Relaxed structures: R-3m Ba3V2O8(0001) on Pnma TlAgTe(001)

3 cells of Ba3V2O8(0001) on 2 of TlAgTe(001), with [1-100] along [010]; the film is strained by +1.1% and −2.1% in the plane and +0.6% along its normal. The learned potential PET-MAD placed the film on the substrate, for up to three pairs of terminations. DFT then relaxed up to 6 Å on each side of the interface, with the rest of the substrate held and the rest of the film rigid, and the same atoms of each slab alone.

The interface (24 Ag, 27 Ba, 72 O, 24 Te, 24 Tl and 18 V atoms), relaxed in r2SCAN+rVV10:
189
Lattice="-9.7517 0 0 -4.8758 -8.7247 0 0 0 60.48" pbc="T T F"
Tl -10.966 -4.087 7.882
Tl -6.09 -4.087 7.882
Te -8.53 -2.106 8.632
Te -3.654 -2.106 8.632
Ag -13.4 -8.202 9.553
Ag -8.524 -8.202 9.553
Ag -6.092 -1.274 10.113
Ag -1.216 -1.274 10.113
Te -10.963 -6.949 10.177
Te -6.088 -6.949 10.177
Tl -8.528 -4.534 10.985
Tl -3.652 -4.534 10.985
Tl -8.533 -0.233 12.379
Tl -3.657 -0.233 12.379
Te -10.97 -2.724 12.62
Te -6.095 -2.724 12.62
Ag -10.97 -5.879 12.795
Ag -6.094 -5.879 12.795
Ag -8.533 -2.937 14.123
Ag -3.657 -2.937 14.123
Te -8.533 -5.976 14.3
Te -3.657 -5.976 14.3
Tl -10.971 -8.616 14.851
Tl -6.095 -8.616 14.851
Tl -10.971 -4.254 16.033
Tl -6.095 -4.254 16.033
Te -8.533 -1.614 16.584
Te -3.657 -1.614 16.584
Ag -13.409 -7.299 16.761
Ag -8.533 -7.299 16.761
Ag -6.095 -1.425 18.039
Ag -1.219 -1.425 18.039
Te -10.971 -7.111 18.215
Te -6.095 -7.111 18.215
Tl -8.533 -4.471 18.766
Tl -3.657 -4.471 18.766
Tl -8.533 -0.109 19.948
Tl -3.657 -0.109 19.948
Te -10.971 -2.749 20.499
Te -6.095 -2.749 20.499
Ag -10.971 -5.788 20.676
Ag -6.095 -5.788 20.676
Ag -8.533 -2.937 21.954
Ag -3.657 -2.937 21.954
Te -8.533 -5.976 22.131
Te -3.657 -5.976 22.131
Tl -10.971 -8.616 22.681
Tl -6.095 -8.616 22.681
Tl -10.971 -4.254 23.864
Tl -6.095 -4.254 23.864
Te -8.533 -1.614 24.414
Te -3.657 -1.614 24.414
Ag -13.409 -7.299 24.591
Ag -8.533 -7.299 24.591
Ag -1.232 -1.794 25.881
Ag -6.075 -1.585 25.948
Te -6.111 -7.021 26.032
Te -10.956 -7.114 26.071
Tl -8.555 -4.598 26.335
Tl -3.601 -4.619 26.488
Tl -8.698 -0.192 27.665
Tl -3.528 -0.088 27.789
Ag -6.241 -5.616 28.521
Ag -10.733 -5.723 28.592
Te -10.979 -2.599 28.564
Te -6.219 -2.49 28.616
Ag -8.576 -3.854 29.184
Ag -3.76 -3.471 29.267
Te -3.631 -6.247 29.661
Te -8.423 -6.42 30.197
Tl -11.119 -8.316 30.584
Tl -0.226 -0.073 31.532
Ba -3.337 -5.616 33.045
Ba -8.187 -3.266 33.01
Ba -3.534 -0.079 33.056
O -5.798 -7.312 33.448
O -8.307 -0.251 33.369
O -10.863 -7.429 33.52
O -1.065 -1.48 33.531
O -10.7 -4.284 33.635
O -3.362 -2.977 33.582
O -5.847 -1.451 33.608
O -8.221 -5.966 33.75
O -5.892 -4.531 33.675
V -6.771 -0.112 34.108
V -6.593 -5.994 34.214
V -1.774 -2.89 34.182
O -3.335 -5.865 35.594
O -8.251 -3.017 35.579
O -3.459 -0.075 35.588
Ba -10.017 -5.932 35.697
Ba -5.039 -2.958 35.713
Ba -0.159 -0.066 35.71
O -6.913 -0.057 35.809
O -6.465 -6.146 35.902
O -1.813 -2.831 35.883
V -3.441 -5.893 37.296
V -8.316 -2.988 37.287
V -3.439 -0.076 37.296
O -6.72 -8.721 37.888
O -9.188 -7.439 37.868
O -4.177 -7.334 37.869
O -11.595 -5.813 37.888
O -4.312 -4.531 37.868
O -9.052 -4.425 37.869
O -6.72 -2.905 37.888
O -9.188 -1.623 37.868
O -4.177 -1.517 37.869
Ba -6.699 -5.9 38.453
Ba -1.823 -2.992 38.453
Ba -6.699 -0.084 38.453
Ba -9.942 -5.893 40.103
Ba -5.066 -2.985 40.103
Ba -0.191 -0.077 40.103
O -7.586 -7.369 40.688
O -12.327 -7.263 40.688
O -5.043 -5.984 40.663
O -2.711 -4.461 40.688
O -7.451 -4.355 40.688
O -9.918 -3.076 40.663
O -7.586 -1.552 40.688
O -2.575 -1.447 40.688
O -5.043 -0.168 40.663
V -3.447 -5.901 41.27
V -8.323 -2.993 41.27
V -3.447 -0.084 41.27
O -9.912 -5.895 42.72
O -5.036 -2.986 42.72
O -0.16 -0.078 42.72
Ba -6.693 -5.895 42.847
Ba -1.818 -2.987 42.847
Ba -6.693 -0.078 42.847
O -3.483 -5.902 42.975
O -8.359 -2.994 42.975
O -3.483 -0.086 42.975
V -9.942 -5.894 44.425
V -5.066 -2.986 44.425
V -0.19 -0.078 44.425
O -13.221 -8.721 45.028
O -5.937 -7.439 45.007
O -10.678 -7.334 45.009
O -8.345 -5.813 45.028
O -10.813 -4.531 45.007
O -5.802 -4.425 45.009
O -3.469 -2.905 45.028
O -5.937 -1.623 45.007
O -0.926 -1.517 45.009
Ba -3.448 -5.9 45.593
Ba -8.324 -2.992 45.593
Ba -3.448 -0.084 45.593
Ba -6.692 -5.893 47.243
Ba -1.816 -2.985 47.243
Ba -6.692 -0.077 47.243
O -4.336 -7.369 47.828
O -9.076 -7.263 47.828
O -11.544 -5.984 47.802
O -9.212 -4.461 47.828
O -4.2 -4.355 47.828
O -6.668 -3.076 47.802
O -4.336 -1.552 47.828
O -9.076 -1.447 47.828
O -1.792 -0.168 47.802
V -9.949 -5.901 48.393
V -5.073 -2.993 48.393
V -0.197 -0.085 48.393
O -6.574 -5.931 49.816
O -1.698 -3.022 49.816
O -6.574 -0.114 49.816
Ba -3.498 -5.877 50.027
Ba -8.374 -2.969 50.027
Ba -3.498 -0.061 50.027
O -9.963 -5.921 50.103
O -5.087 -3.012 50.103
O -0.212 -0.104 50.103
V -6.695 -5.894 51.523
V -1.82 -2.986 51.523
V -6.695 -0.077 51.523
O -12.492 -7.471 52.061
O -7.409 -7.329 52.107
O -7.616 -4.562 52.061
O -2.533 -4.421 52.107
O -2.74 -1.654 52.061
O -7.409 -1.513 52.107
O -10.015 -8.661 52.186
O -5.14 -5.753 52.186
O -10.016 -2.845 52.186
Ba -9.987 -5.911 52.584
Ba -5.111 -3.003 52.584
Ba -0.235 -0.095 52.584

The strained slab of R-3m Ba3V2O8(0001) alone (27 Ba, 72 O and 18 V atoms), relaxed in r2SCAN+rVV10:
117
Lattice="-9.7517 0 0 -4.8758 -8.7247 0 0 0 33.6" pbc="T T F"
Ba -3.406 -5.872 7.07
Ba -8.282 -2.964 7.069
Ba -3.406 -0.055 7.07
O -8.252 -6.027 7.449
O -3.376 -3.12 7.45
O -8.252 -0.211 7.448
O -10.857 -7.359 7.532
O -5.982 -4.451 7.53
O -1.107 -1.543 7.531
O -5.775 -7.219 7.564
O -10.65 -4.311 7.562
O -5.775 -1.403 7.563
V -6.695 -5.889 8.115
V -1.819 -2.982 8.115
V -6.695 -0.074 8.115
O -3.427 -5.87 9.544
O -8.304 -2.961 9.544
O -3.427 -0.053 9.544
Ba -9.901 -5.897 9.635
Ba -5.026 -2.99 9.635
Ba -0.149 -0.082 9.635
O -6.809 -5.867 9.822
O -1.932 -2.962 9.822
O -6.811 -0.055 9.822
V -3.443 -5.88 11.255
V -8.319 -2.972 11.254
V -3.443 -0.064 11.254
O -6.722 -8.707 11.842
O -9.19 -7.425 11.822
O -4.179 -7.32 11.823
O -11.598 -5.799 11.842
O -4.314 -4.517 11.822
O -9.055 -4.411 11.823
O -6.722 -2.891 11.842
O -9.19 -1.609 11.822
O -4.179 -1.503 11.823
Ba -6.701 -5.886 12.407
Ba -1.825 -2.978 12.407
Ba -6.701 -0.07 12.407
Ba -9.945 -5.879 14.057
Ba -5.069 -2.971 14.057
Ba -0.193 -0.063 14.057
O -7.589 -7.355 14.642
O -12.329 -7.249 14.642
O -5.045 -5.97 14.617
O -2.713 -4.447 14.642
O -7.453 -4.341 14.642
O -9.921 -3.062 14.617
O -7.589 -1.538 14.642
O -2.577 -1.433 14.642
O -5.045 -0.154 14.617
V -3.449 -5.887 15.224
V -8.325 -2.979 15.224
V -3.449 -0.07 15.224
O -9.914 -5.881 16.674
O -5.038 -2.973 16.674
O -0.162 -0.064 16.674
Ba -6.696 -5.881 16.801
Ba -1.82 -2.973 16.801
Ba -6.696 -0.064 16.801
O -3.486 -5.888 16.929
O -8.361 -2.98 16.929
O -3.485 -0.072 16.929
V -9.944 -5.88 18.378
V -5.069 -2.972 18.378
V -0.193 -0.064 18.378
O -13.223 -8.707 18.982
O -5.939 -7.425 18.961
O -10.68 -7.32 18.963
O -8.347 -5.799 18.982
O -10.815 -4.517 18.961
O -5.804 -4.411 18.963
O -3.471 -2.891 18.982
O -5.939 -1.609 18.961
O -0.928 -1.503 18.963
Ba -3.451 -5.886 19.547
Ba -8.327 -2.978 19.547
Ba -3.451 -0.07 19.547
Ba -6.694 -5.879 21.197
Ba -1.818 -2.971 21.197
Ba -6.694 -0.063 21.197
O -4.338 -7.355 21.782
O -9.079 -7.249 21.781
O -11.546 -5.97 21.756
O -9.214 -4.447 21.782
O -4.203 -4.341 21.781
O -6.67 -3.062 21.756
O -4.338 -1.538 21.782
O -9.079 -1.433 21.781
O -1.794 -0.154 21.756
V -9.951 -5.887 22.347
V -5.076 -2.979 22.347
V -0.2 -0.071 22.347
O -6.577 -5.917 23.77
O -1.701 -3.008 23.77
O -6.577 -0.1 23.77
Ba -3.501 -5.863 23.981
Ba -8.377 -2.955 23.981
Ba -3.501 -0.047 23.981
O -9.966 -5.907 24.057
O -5.09 -2.998 24.057
O -0.214 -0.09 24.057
V -6.698 -5.88 25.477
V -1.822 -2.972 25.477
V -6.698 -0.063 25.477
O -12.494 -7.457 26.015
O -7.618 -4.548 26.015
O -2.743 -1.64 26.015
O -10.018 -8.647 26.14
O -7.411 -7.316 26.061
O -5.142 -5.739 26.14
O -2.535 -4.407 26.061
O -10.018 -2.831 26.14
O -7.411 -1.499 26.061
Ba -9.989 -5.897 26.537
Ba -5.114 -2.989 26.537
Ba -0.238 -0.081 26.537

The interface (24 Ag, 27 Ba, 72 O, 24 Te, 24 Tl and 18 V atoms), relaxed in r2SCAN+rVV10:
189
Lattice="-9.7517 0 0 -4.8758 -8.7247 0 0 0 60.48" pbc="T T F"
Tl -6.088 -0.215 7.354
Tl -1.213 -0.215 7.354
Te -8.539 -1.992 8.624
Te -3.663 -1.992 8.624
Ag -13.396 -8.197 9.777
Ag -8.52 -8.197 9.777
Ag -6.098 -1.329 10.305
Ag -1.222 -1.329 10.305
Te -10.958 -6.947 10.356
Te -6.082 -6.947 10.356
Tl -8.527 -4.476 10.892
Tl -3.651 -4.476 10.892
Tl -8.534 -0.228 12.574
Tl -3.658 -0.228 12.574
Te -10.971 -2.775 12.733
Te -6.095 -2.775 12.733
Ag -10.971 -5.843 12.958
Ag -6.095 -5.843 12.958
Ag -8.533 -2.937 14.247
Ag -3.657 -2.937 14.247
Te -8.533 -5.976 14.424
Te -3.657 -5.976 14.424
Tl -10.971 -8.616 14.974
Tl -6.095 -8.616 14.974
Tl -10.971 -4.254 16.157
Tl -6.095 -4.254 16.157
Te -8.533 -1.614 16.707
Te -3.657 -1.614 16.707
Ag -13.409 -7.299 16.884
Ag -8.533 -7.299 16.884
Ag -6.095 -1.425 18.162
Ag -1.219 -1.425 18.162
Te -10.971 -7.111 18.339
Te -6.095 -7.111 18.339
Tl -8.533 -4.471 18.89
Tl -3.657 -4.471 18.89
Tl -8.533 -0.109 20.072
Tl -3.657 -0.109 20.072
Te -10.971 -2.749 20.623
Te -6.095 -2.749 20.623
Ag -10.971 -5.788 20.799
Ag -6.095 -5.788 20.799
Ag -8.533 -2.937 22.078
Ag -3.657 -2.937 22.078
Te -8.533 -5.976 22.254
Te -3.657 -5.976 22.254
Tl -10.971 -8.616 22.805
Tl -6.095 -8.616 22.805
Tl -10.971 -4.254 23.987
Tl -6.095 -4.254 23.987
Te -8.533 -1.614 24.538
Te -3.657 -1.614 24.538
Ag -13.409 -7.299 24.715
Ag -8.533 -7.299 24.715
Ag -6.076 -1.551 26.024
Ag -1.225 -1.524 25.957
Te -10.959 -7.123 26.194
Te -6.114 -7.05 26.227
Tl -8.565 -4.571 26.449
Tl -3.615 -4.619 26.446
Tl -8.592 -0.189 27.919
Tl -3.62 -0.078 28.054
Te -11.032 -2.539 28.571
Te -6.204 -2.542 28.618
Ag -6.184 -5.607 28.725
Ag -10.651 -6.372 28.879
Ag -3.782 -3.732 29.173
Ag -8.649 -3.867 29.255
Te -13.31 -6.408 30.04
Te -8.361 -6.316 30.514
Tl -11.185 -4.387 31.253
Tl -5.272 -3.991 32.106
Ba -13.224 -7.09 33.565
Ba -8.576 -3.977 33.61
Ba -3.48 -0.781 33.564
O -3.576 -4.157 33.949
O -6.112 -5.376 34.018
O -5.879 -2.437 34.099
O -8.357 -1.159 34.105
O -10.918 -8.401 34.167
O -5.979 -8.183 34.194
O -8.393 -6.914 34.247
O -10.852 -5.307 34.229
O -11.044 -2.552 34.168
V -6.783 -6.78 34.747
V -11.807 -3.977 34.714
V -6.772 -1.117 34.722
O -13.27 -6.896 36.14
O -8.469 -3.931 36.143
O -3.536 -0.987 36.131
Ba -10.056 -1.068 36.24
Ba -10.119 -6.888 36.274
Ba -5.197 -3.982 36.263
O -6.708 -6.65 36.441
O -2.245 -3.946 36.408
O -6.825 -1.151 36.425
V -13.343 -6.863 37.844
V -8.465 -3.953 37.848
V -3.589 -1.044 37.839
O -9.338 -8.407 38.42
O -14.078 -8.302 38.422
O -11.745 -6.781 38.441
O -4.462 -5.499 38.42
O -9.202 -5.394 38.422
O -6.87 -3.873 38.441
O -9.338 -2.591 38.42
O -4.327 -2.485 38.422
O -1.994 -0.964 38.441
Ba -6.849 -6.868 39.006
Ba -11.725 -3.96 39.006
Ba -6.849 -1.052 39.006
Ba -10.092 -6.861 40.656
Ba -5.217 -3.953 40.656
Ba -10.092 -1.045 40.656
O -7.736 -8.337 41.241
O -12.477 -8.231 41.241
O -5.193 -6.952 41.215
O -12.612 -5.429 41.241
O -7.601 -5.323 41.241
O -10.068 -4.044 41.215
O -7.736 -2.521 41.241
O -2.725 -2.415 41.241
O -5.193 -1.136 41.215
V -13.349 -6.869 41.823
V -8.473 -3.961 41.823
V -3.597 -1.052 41.823
O -10.062 -6.863 43.272
O -5.186 -3.954 43.272
O -10.062 -1.046 43.272
Ba -6.843 -6.863 43.399
Ba -11.719 -3.955 43.399
Ba -6.843 -1.046 43.399
O -13.385 -6.87 43.528
O -8.509 -3.962 43.528
O -3.633 -1.054 43.528
V -10.092 -6.862 44.977
V -5.216 -3.954 44.977
V -10.092 -1.046 44.977
O -6.087 -8.407 45.56
O -10.828 -8.302 45.561
O -8.495 -6.781 45.58
O -10.963 -5.499 45.56
O -5.952 -5.394 45.561
O -3.619 -3.873 45.58
O -6.087 -2.591 45.56
O -10.828 -2.485 45.561
O -8.495 -0.964 45.58
Ba -13.35 -6.868 46.145
Ba -8.474 -3.96 46.145
Ba -3.598 -1.052 46.145
Ba -6.842 -6.861 47.795
Ba -11.718 -3.953 47.795
Ba -6.842 -1.045 47.795
O -14.238 -8.337 48.38
O -9.226 -8.231 48.38
O -11.694 -6.952 48.355
O -9.362 -5.429 48.38
O -4.35 -5.323 48.38
O -6.818 -4.044 48.355
O -4.486 -2.521 48.38
O -9.226 -2.415 48.38
O -1.942 -1.136 48.355
V -10.099 -6.869 48.946
V -5.223 -3.961 48.946
V -10.099 -1.053 48.946
O -6.724 -6.899 50.369
O -11.6 -3.99 50.369
O -6.724 -1.082 50.369
Ba -13.4 -6.845 50.58
Ba -8.524 -3.937 50.58
Ba -3.648 -1.029 50.58
O -10.113 -6.889 50.655
O -5.237 -3.981 50.655
O -10.113 -1.072 50.655
V -6.845 -6.862 52.075
V -11.721 -3.954 52.075
V -6.845 -1.046 52.075
O -12.642 -8.439 52.614
O -7.766 -5.53 52.614
O -2.89 -2.622 52.614
O -7.559 -8.298 52.659
O -5.29 -6.721 52.739
O -12.435 -5.389 52.659
O -10.165 -3.813 52.739
O -7.559 -2.481 52.659
O -5.29 -0.905 52.739
Ba -10.137 -6.879 53.136
Ba -5.261 -3.971 53.136
Ba -10.137 -1.063 53.136

The interface (24 Ag, 27 Ba, 72 O, 24 Te, 24 Tl and 18 V atoms), relaxed in r2SCAN+rVV10:
189
Lattice="-9.7517 0 0 -4.8758 -8.7247 0 0 0 57.6" pbc="T T F"
Te -8.527 -6.085 6.908
Te -3.651 -6.085 6.908
Tl -10.961 -8.374 7.275
Tl -6.085 -8.374 7.275
Ag -8.53 -3.561 7.7
Ag -3.654 -3.561 7.7
Tl -10.966 -4.614 9.032
Tl -6.09 -4.614 9.032
Te -8.533 -1.441 9.269
Te -3.658 -1.441 9.269
Ag -13.406 -7.132 9.503
Ag -8.531 -7.132 9.503
Ag -6.094 -1.536 10.707
Ag -1.218 -1.536 10.707
Te -10.969 -7.217 11.032
Te -6.093 -7.217 11.032
Tl -8.528 -4.423 11.599
Tl -3.652 -4.423 11.599
Tl -8.533 -0.109 12.704
Tl -3.657 -0.109 12.704
Te -10.971 -2.749 13.254
Te -6.095 -2.749 13.254
Ag -10.971 -5.788 13.431
Ag -6.095 -5.788 13.431
Ag -8.533 -2.937 14.709
Ag -3.657 -2.937 14.709
Te -8.533 -5.976 14.886
Te -3.657 -5.976 14.886
Tl -10.971 -8.616 15.436
Tl -6.095 -8.616 15.436
Tl -10.971 -4.254 16.619
Tl -6.095 -4.254 16.619
Te -8.533 -1.614 17.169
Te -3.657 -1.614 17.169
Ag -13.409 -7.299 17.346
Ag -8.533 -7.299 17.346
Ag -6.095 -1.425 18.624
Ag -1.219 -1.425 18.624
Te -10.971 -7.111 18.801
Te -6.095 -7.111 18.801
Tl -8.533 -4.471 19.351
Tl -3.657 -4.471 19.351
Tl -8.533 -0.109 20.534
Tl -3.657 -0.109 20.534
Te -10.971 -2.749 21.085
Te -6.095 -2.749 21.085
Ag -10.971 -5.788 21.261
Ag -6.095 -5.788 21.261
Ag -8.533 -2.937 22.539
Ag -3.657 -2.937 22.539
Te -8.533 -5.976 22.716
Te -3.657 -5.976 22.716
Tl -10.971 -8.616 23.267
Tl -6.095 -8.616 23.267
Tl -10.95 -4.236 24.412
Tl -6.115 -4.236 24.406
Te -8.523 -1.492 24.902
Te -3.642 -1.501 24.899
Ag -13.429 -7.063 25.326
Ag -8.528 -7.126 25.264
Ag -6.08 -1.5 26.35
Ag -1.208 -1.504 26.358
Te -6.146 -7.256 26.83
Te -10.928 -7.245 26.794
Tl -8.536 -4.31 26.932
Tl -3.675 -4.336 26.851
Tl -8.514 -0.032 28.217
Tl -3.683 -0.922 28.549
Te -10.964 -3.024 28.665
Te -6.12 -3.017 28.665
Ag -10.978 -5.809 29.098
Ag -6.064 -5.837 29.136
Ba -8.537 -7.383 31.205
Ba -3.653 -4.222 31.186
Ba -8.579 -1.778 31.238
O -11.111 -5.983 31.369
O -6.073 -5.823 31.423
O -13.423 -7.574 31.497
O -3.631 -1.562 31.609
O -6.073 -0.02 31.638
O -1.305 -0.126 31.744
O -8.512 -4.557 31.764
O -6.199 -3.089 31.998
O -11.006 -2.913 32.016
V -11.864 -7.395 32.095
V -6.91 -4.585 32.326
V -2.102 -1.48 32.379
O -8.683 -7.367 33.706
O -3.642 -4.492 33.709
O -8.52 -1.512 33.728
Ba -5.23 -7.35 33.78
O -11.904 -7.242 33.81
Ba -10.275 -4.686 33.802
Ba -5.288 -1.412 33.821
O -6.872 -4.934 33.987
O -2.346 -1.306 34.054
V -8.578 -7.378 35.416
V -3.71 -4.466 35.416
V -8.584 -1.56 35.424
O -6.986 -7.295 36.008
O -9.454 -6.013 35.988
O -4.443 -5.908 35.99
O -11.862 -4.387 36.008
O -4.578 -3.105 35.988
O -9.319 -2.999 35.99
O -6.986 -1.478 36.008
O -9.454 -0.197 35.988
O -4.443 -0.091 35.99
Ba -11.841 -7.382 36.574
Ba -6.965 -4.474 36.574
Ba -2.089 -1.566 36.574
Ba -5.333 -7.375 38.224
Ba -10.209 -4.467 38.224
Ba -5.333 -1.559 38.224
O -10.185 -7.466 38.783
O -7.853 -5.943 38.809
O -12.593 -5.837 38.808
O -5.309 -4.558 38.783
O -2.977 -3.035 38.809
O -7.717 -2.929 38.808
O -10.185 -1.65 38.783
O -7.853 -0.126 38.809
O -2.841 -0.021 38.808
V -8.589 -7.383 39.391
V -3.713 -4.475 39.391
V -8.589 -1.566 39.391
O -5.302 -7.377 40.84
O -10.178 -4.469 40.84
O -5.302 -1.56 40.84
Ba -11.835 -7.377 40.967
Ba -6.96 -4.469 40.967
Ba -2.084 -1.561 40.967
O -8.625 -7.385 41.095
O -3.749 -4.476 41.095
O -8.625 -1.568 41.095
V -5.333 -7.376 42.545
V -10.208 -4.468 42.545
V -5.333 -1.56 42.545
O -13.487 -7.295 43.148
O -6.203 -6.013 43.128
O -10.944 -5.908 43.129
O -8.611 -4.387 43.148
O -11.079 -3.105 43.128
O -6.068 -2.999 43.129
O -3.735 -1.478 43.148
O -6.203 -0.197 43.128
O -1.192 -0.091 43.129
Ba -8.59 -7.382 43.713
Ba -3.715 -4.474 43.713
Ba -8.59 -1.566 43.713
Ba -11.834 -7.375 45.363
Ba -6.958 -4.467 45.363
Ba -2.082 -1.559 45.363
O -6.934 -7.466 45.923
O -4.602 -5.943 45.948
O -9.342 -5.837 45.948
O -11.81 -4.558 45.923
O -9.478 -3.035 45.948
O -4.466 -2.929 45.948
O -6.934 -1.65 45.923
O -4.602 -0.126 45.948
O -9.342 -0.021 45.948
V -5.339 -7.383 46.514
V -10.215 -4.475 46.514
V -5.339 -1.567 46.514
O -11.716 -7.413 47.937
O -6.84 -4.505 47.937
O -1.965 -1.596 47.937
Ba -8.64 -7.359 48.147
Ba -3.765 -4.451 48.147
Ba -8.64 -1.543 48.147
O -5.354 -7.403 48.223
O -10.229 -4.495 48.223
O -5.354 -1.586 48.223
V -11.838 -7.376 49.643
V -6.962 -4.468 49.643
V -2.086 -1.56 49.643
O -12.758 -6.045 50.182
O -7.675 -5.904 50.227
O -7.882 -3.136 50.182
O -2.799 -2.995 50.227
O -3.006 -0.228 50.182
O -7.675 -0.087 50.227
O -10.282 -7.235 50.306
O -5.406 -4.327 50.306
O -10.282 -1.419 50.306
Ba -5.378 -7.393 50.704
Ba -10.253 -4.485 50.704
Ba -5.378 -1.577 50.704
